Relaxed structures from a DFT study of these cases, among others:
- the reaction Ni(acac)* + F* + Hacac(g) → Ni(acac)2* + HF(g) at a top Ni atom (originally bonded to 5 F) on NiF2(110)
- the reaction Ni(acac)2* → Ni vacancy + Ni(acac)2(g) at a top Ni atom (originally bonded to 5 F) on NiF2(110)
- the reaction Ni* + 2 F* → Ni vacancy + NiF2(g) at a top Ni atom (originally bonded to 5 F) on NiF2(110)
- the reaction Ni* + 2 F* + 2 Hacac(g) → Ni vacancy + Ni(acac)2(g) + 2 HF(g) at a top Ni atom (originally bonded to 5 F) on NiF2(110)
- the vacancy left by removing a top Ni atom (originally bonded to 5 F) and 2 F on NiF2(110)
- the etch reaction NiF2(s) + 2 Hacac(g) → Ni(acac)2(g) + 2 HF(g) of bulk NiF2 (P42/mnm)
- the reaction Ni(acac)* + F* + Sn(acac)2(g) → Ni(acac)2* + SnF(acac)(g) at a top Ni atom (originally bonded to 5 F) on NiF2(110)
- the reaction Ni* + 2 F* + 2 Sn(acac)2(g) → Ni vacancy + Ni(acac)2(g) + 2 SnF(acac)(g) at a top Ni atom (originally bonded to 5 F) on NiF2(110)

They can include metastable forms and reference structures, such as a clean host or a free molecule. Learned potentials proposed many of the starting structures, and made any amorphous part.

A slab (C10F70H14Ni36O4), relaxed in r2SCAN+rVV10 with the first 30 atoms held:
134
Lattice="11.2599 0 0 -3.6543 10.6504 0 0 0 30" pbc="T T F"
F 0.008 0.012 6.001
F 8.783 1.787 6
F 6.296 3.562 6.001
F 3.811 5.337 6.001
F 1.325 7.111 6
F -1.161 8.887 6.001
F 2.423 0.765 7.205
Ni 10.013 0.883 7.187
F 6.344 1 7.158
F -0.063 2.54 7.206
Ni 7.528 2.658 7.186
F 3.859 2.776 7.16
F 8.711 4.315 7.204
Ni 5.042 4.434 7.188
F 1.372 4.551 7.16
F 6.225 6.09 7.204
Ni 2.556 6.208 7.188
F -1.113 6.326 7.159
F 3.739 7.865 7.205
Ni 0.071 7.983 7.187
F 7.661 8.101 7.16
F 1.253 9.64 7.204
Ni -2.415 9.759 7.188
F 5.175 9.876 7.16
Ni 4.384 0.884 7.308
Ni 1.899 2.659 7.31
Ni -0.588 4.435 7.309
Ni 8.187 6.209 7.308
Ni 5.702 7.985 7.309
Ni 3.214 9.76 7.309
F 6.262 3.503 8.545
F 3.766 5.278 8.545
F 1.285 7.054 8.54
F -1.2 8.838 8.55
F 8.743 1.731 8.552
F 7.573 10.607 8.559
F 4.412 0.998 9.246
F 8.293 6.272 9.249
F 5.779 8.087 9.235
F 3.285 9.861 9.237
F 1.94 2.761 9.268
F -0.511 4.51 9.271
F 2.019 0.222 10.435
F -0.456 1.986 10.425
F 8.331 3.76 10.43
F 5.836 5.541 10.369
F 3.357 7.319 10.381
F 0.859 9.095 10.387
Ni 0.034 0.054 10.532
Ni 5.644 0.052 10.497
Ni 8.816 1.825 10.519
Ni 6.325 3.603 10.507
Ni 3.841 5.373 10.509
Ni 1.359 7.15 10.496
Ni 6.991 7.129 10.495
Ni -1.136 8.927 10.514
Ni 4.494 8.916 10.512
F 6.808 1.648 10.632
Ni 3.13 1.844 10.578
F 4.317 3.424 10.618
Ni 0.683 3.591 10.607
Ni -1.76 5.338 10.593
F -0.641 6.973 10.607
F 8.123 8.749 10.644
F 5.638 10.521 10.639
F 1.84 5.204 10.656
F 4.339 0.811 11.778
F 8.123 6.156 11.792
F 5.682 7.929 11.777
F 3.177 9.722 11.78
F 1.818 2.63 11.924
F -0.592 4.34 11.933
F 0.156 0.251 12.53
F 8.968 1.989 12.5
F 6.457 3.789 12.472
F 4 5.562 12.476
F 1.523 7.357 12.451
F -1.03 9.109 12.5
F -1.001 6.524 13.307
F 3.996 2.926 13.445
F 6.406 1.142 13.578
F 5.291 9.979 13.574
Ni 4.446 1.046 13.687
Ni 8.335 6.34 13.708
Ni 5.803 8.077 13.694
F 7.758 8.238 13.655
Ni 3.303 9.907 13.694
Ni 7.594 2.769 13.786
Ni 5.144 4.552 13.831
F 1.499 4.748 13.75
Ni 2.702 6.359 13.798
Ni 0.177 8.096 13.756
Ni 10.078 0.986 13.853
Ni -2.337 9.873 13.852
F 2.515 0.829 13.975
Ni 2.016 2.815 13.956
F 8.779 4.447 13.975
Ni -0.476 4.699 13.971
F 3.859 8.033 13.999
F 1.334 9.806 14.046
F 6.37 6.219 14.058
O 0.041 2.813 14.762
F 8.577 1.519 14.943
F 6.291 3.512 15.018
F 3.877 5.422 15.028
F 1.449 7.273 14.968
O -1.241 8.679 15.055
F 7.555 10.61 15.057
O 2.845 2.782 15.704
O -0.783 5.76 15.676
H 9.126 3.545 15.998
C -0.115 2.765 16.086
C -1.077 8.69 16.357
H 1.628 5.201 16.506
H 2.972 0.092 16.627
C -0.154 6.364 16.581
C 9.799 3.048 16.684
C 2.283 2.583 16.806
H -2.375 10.323 16.773
H 9.332 2.11 16.985
C 0.888 2.512 16.994
C -1.366 9.989 17.026
C -0.564 7.64 17.077
C 1.032 5.732 17.245
H 9.931 3.668 17.571
H 4.169 2.206 17.73
H 1.654 6.486 17.723
H 0.56 2.437 18.023
C 3.175 2.547 18.012
H 0.693 5.018 18.001
H -0.254 7.871 18.089
H -1.25 9.929 18.107
H 3.276 3.571 18.385
H 2.763 1.932 18.811

A slab (C10F70H14Ni36O4), relaxed in r2SCAN+rVV10 with the first 30 atoms held:
134
Lattice="11.2599 0 0 -3.6543 10.6504 0 0 0 30" pbc="T T F"
F 0.008 0.012 6.001
F 8.783 1.787 6
F 6.296 3.562 6.001
F 3.811 5.337 6.001
F 1.325 7.111 6
F -1.161 8.887 6.001
F 2.423 0.765 7.205
Ni 10.013 0.883 7.187
F 6.344 1 7.158
F -0.063 2.54 7.206
Ni 7.528 2.658 7.186
F 3.859 2.776 7.16
F 8.711 4.315 7.204
Ni 5.042 4.434 7.188
F 1.372 4.551 7.16
F 6.225 6.09 7.204
Ni 2.556 6.208 7.188
F -1.113 6.326 7.159
F 3.739 7.865 7.205
Ni 0.071 7.983 7.187
F 7.661 8.101 7.16
F 1.253 9.64 7.204
Ni -2.415 9.759 7.188
F 5.175 9.876 7.16
Ni 4.384 0.884 7.308
Ni 1.899 2.659 7.31
Ni -0.588 4.435 7.309
Ni 8.187 6.209 7.308
Ni 5.702 7.985 7.309
Ni 3.214 9.76 7.309
F 6.262 3.503 8.545
F 3.766 5.278 8.545
F 1.285 7.054 8.539
F 8.743 1.731 8.552
F -1.201 8.838 8.55
F 7.574 10.607 8.559
F 4.412 0.999 9.247
F 8.295 6.273 9.249
F 5.78 8.089 9.236
F 3.286 9.862 9.237
F 1.939 2.763 9.268
F -0.511 4.512 9.27
F 2.019 0.223 10.435
F -0.455 1.987 10.424
F 8.332 3.76 10.429
F 5.838 5.543 10.368
F 3.358 7.321 10.38
F 0.859 9.096 10.386
Ni 0.034 0.055 10.532
Ni 5.645 0.053 10.497
Ni 8.817 1.826 10.519
Ni 6.326 3.604 10.507
Ni 3.842 5.374 10.509
Ni 6.992 7.13 10.494
Ni 1.359 7.151 10.496
Ni -1.135 8.928 10.515
Ni 4.494 8.918 10.512
F 6.809 1.649 10.632
Ni 3.131 1.845 10.579
F 4.318 3.426 10.618
Ni 0.684 3.593 10.607
Ni -1.759 5.339 10.592
F -0.641 6.975 10.607
F 8.124 8.749 10.644
F 5.638 10.522 10.639
F 1.841 5.206 10.657
F 4.341 0.811 11.778
F 8.123 6.157 11.792
F 5.684 7.93 11.777
F 3.177 9.724 11.78
F 1.818 2.631 11.923
F -0.592 4.341 11.933
F 0.156 0.252 12.529
F 8.97 1.989 12.5
F 6.458 3.791 12.471
F 4.003 5.565 12.475
F 1.523 7.36 12.452
F -1.029 9.11 12.5
F -1.002 6.523 13.306
F 3.997 2.929 13.442
F 6.408 1.145 13.579
F 5.29 9.982 13.573
Ni 4.448 1.05 13.686
F 1.501 4.752 13.749
Ni 8.336 6.341 13.708
Ni 5.804 8.079 13.694
F 7.76 8.24 13.654
Ni 3.302 9.909 13.694
Ni 7.595 2.771 13.786
Ni 5.145 4.554 13.83
Ni 2.702 6.362 13.798
Ni 0.178 8.097 13.757
Ni 10.079 0.987 13.851
Ni -2.336 9.875 13.852
F 2.514 0.831 13.974
Ni 2.018 2.818 13.956
F 8.779 4.447 13.976
Ni -0.474 4.7 13.973
F 3.859 8.035 14
F 1.336 9.81 14.047
F 6.372 6.222 14.058
O 0.044 2.818 14.762
F 8.58 1.522 14.943
F 6.29 3.514 15.016
F 3.879 5.424 15.027
F 1.449 7.276 14.971
O -1.24 8.681 15.055
F 7.554 10.611 15.056
O 2.85 2.783 15.702
O -0.783 5.762 15.677
H 9.13 3.547 16
C -0.111 2.768 16.086
C -1.076 8.693 16.356
H 1.631 5.208 16.508
H 2.97 0.096 16.622
C -0.155 6.367 16.582
C 9.804 3.049 16.685
C 2.288 2.583 16.804
H -2.376 10.324 16.774
H 9.337 2.111 16.986
C 0.893 2.514 16.993
C -1.365 9.992 17.025
C -0.563 7.643 17.078
C 1.031 5.734 17.248
H 9.935 3.669 17.572
H 4.179 2.222 17.724
H 1.649 6.487 17.733
H 0.565 2.437 18.022
C 3.18 2.545 18.01
H 0.691 5.014 17.998
H -0.255 7.875 18.09
H -1.246 9.934 18.105
H 3.265 3.566 18.397
H 2.776 1.914 18.801

A slab (C10F70H14Ni36O4), relaxed in r2SCAN+rVV10 with the first 30 atoms held:
134
Lattice="11.2599 0 0 -3.6543 10.6504 0 0 0 30" pbc="T T F"
F 0.008 0.012 6.001
F 8.783 1.787 6
F 6.296 3.562 6.001
F 3.811 5.337 6.001
F 1.325 7.111 6
F -1.161 8.887 6.001
F 2.423 0.765 7.205
Ni 10.013 0.883 7.187
F 6.344 1 7.158
F -0.063 2.54 7.206
Ni 7.528 2.658 7.186
F 3.859 2.776 7.16
F 8.711 4.315 7.204
Ni 5.042 4.434 7.188
F 1.372 4.551 7.16
F 6.225 6.09 7.204
Ni 2.556 6.208 7.188
F -1.113 6.326 7.159
F 3.739 7.865 7.205
Ni 0.071 7.983 7.187
F 7.661 8.101 7.16
F 1.253 9.64 7.204
Ni -2.415 9.759 7.188
F 5.175 9.876 7.16
Ni 4.384 0.884 7.308
Ni 1.899 2.659 7.31
Ni -0.588 4.435 7.309
Ni 8.187 6.209 7.308
Ni 5.702 7.985 7.309
Ni 3.214 9.76 7.309
F 8.774 1.776 8.55
F 6.291 3.553 8.535
F 3.814 5.342 8.544
F 0.004 0.001 8.559
F 1.323 7.11 8.557
F -1.162 8.884 8.568
F 4.334 0.84 9.244
F -0.632 4.397 9.239
F 5.693 7.93 9.25
F 3.182 9.71 9.244
F 1.831 2.616 9.253
F 8.183 6.156 9.267
F 6.744 1.562 10.446
F 4.243 3.347 10.423
Ni 8.747 1.743 10.517
Ni 3.089 1.756 10.523
Ni 6.245 3.509 10.486
F 1.802 5.126 10.458
Ni 3.785 5.295 10.508
F -0.695 6.903 10.484
Ni 1.293 7.051 10.532
Ni 6.966 7.061 10.547
F 8.078 8.68 10.488
Ni 4.455 8.845 10.517
F 5.587 10.445 10.456
Ni 1.942 10.622 10.514
Ni 7.582 10.62 10.532
F 1.978 0.125 10.635
F -0.522 1.904 10.614
Ni 0.603 3.552 10.579
F 8.238 3.681 10.596
Ni 9.439 5.275 10.61
F 5.796 5.468 10.593
F 3.304 7.251 10.598
Ni -1.191 8.824 10.552
F 0.809 9.013 10.62
F 4.385 0.918 11.796
F 1.879 2.635 11.838
F -0.543 4.479 11.814
F 5.764 8.049 11.804
F 3.238 9.803 11.794
F 8.244 6.312 11.901
F 6.072 3.35 12.447
F 8.654 1.563 12.504
F 3.729 5.186 12.483
F 1.241 6.961 12.527
F 7.505 10.518 12.543
F -1.281 8.654 12.578
F 8.627 4.155 13.39
F 3.747 7.795 13.62
Ni 4.28 0.831 13.712
Ni 7.391 2.576 13.712
F 6.14 5.991 13.669
Ni 5.687 7.916 13.72
F 1.127 9.582 13.671
Ni 3.125 9.654 13.708
F 2.309 0.68 13.834
Ni 1.771 2.659 13.774
Ni 4.954 4.349 13.826
Ni 8.104 5.987 13.839
Ni 2.584 6.144 13.848
Ni 9.967 0.845 13.867
Ni 0.085 7.822 13.882
Ni -2.496 9.656 13.877
F 6.261 0.891 13.996
F 3.773 2.695 13.99
F 5.098 9.824 14.016
F -0.171 2.524 14.072
F 1.576 4.499 14.066
F 7.622 7.958 14.093
O -0.591 5.955 14.936
F 8.771 2.012 15.01
F 6.232 3.47 14.993
Ni 9.775 3.856 15.029
F 1.635 7.427 15.019
F 3.933 5.432 15.087
O -1.195 8.739 15.105
F 7.528 10.575 15.084
O 8.335 5.149 15.627
C -0.234 6.215 16.147
H 0.932 4.407 16.312
H 5.794 5.766 16.35
C -1.264 8.468 16.373
H 6.933 7.105 16.579
C 7.784 5.178 16.789
C 0.768 5.342 16.834
H 1.707 5.903 16.823
O -1.124 3.319 16.856
C -0.722 7.311 16.894
H -2.897 9.712 16.905
C 6.639 6.118 16.952
H -1.336 10.453 17.128
C -1.878 9.51 17.243
C 9.33 3.501 17.813
C 8.226 4.379 17.836
H 0.491 5.159 17.872
H 6.326 6.205 17.99
H -0.574 7.272 17.965
H -1.878 9.211 18.289
H 9.436 1.635 18.807
H 7.67 4.443 18.761
C 9.622 2.686 19.043
H -0.58 2.773 19.293
H 9.011 2.974 19.896
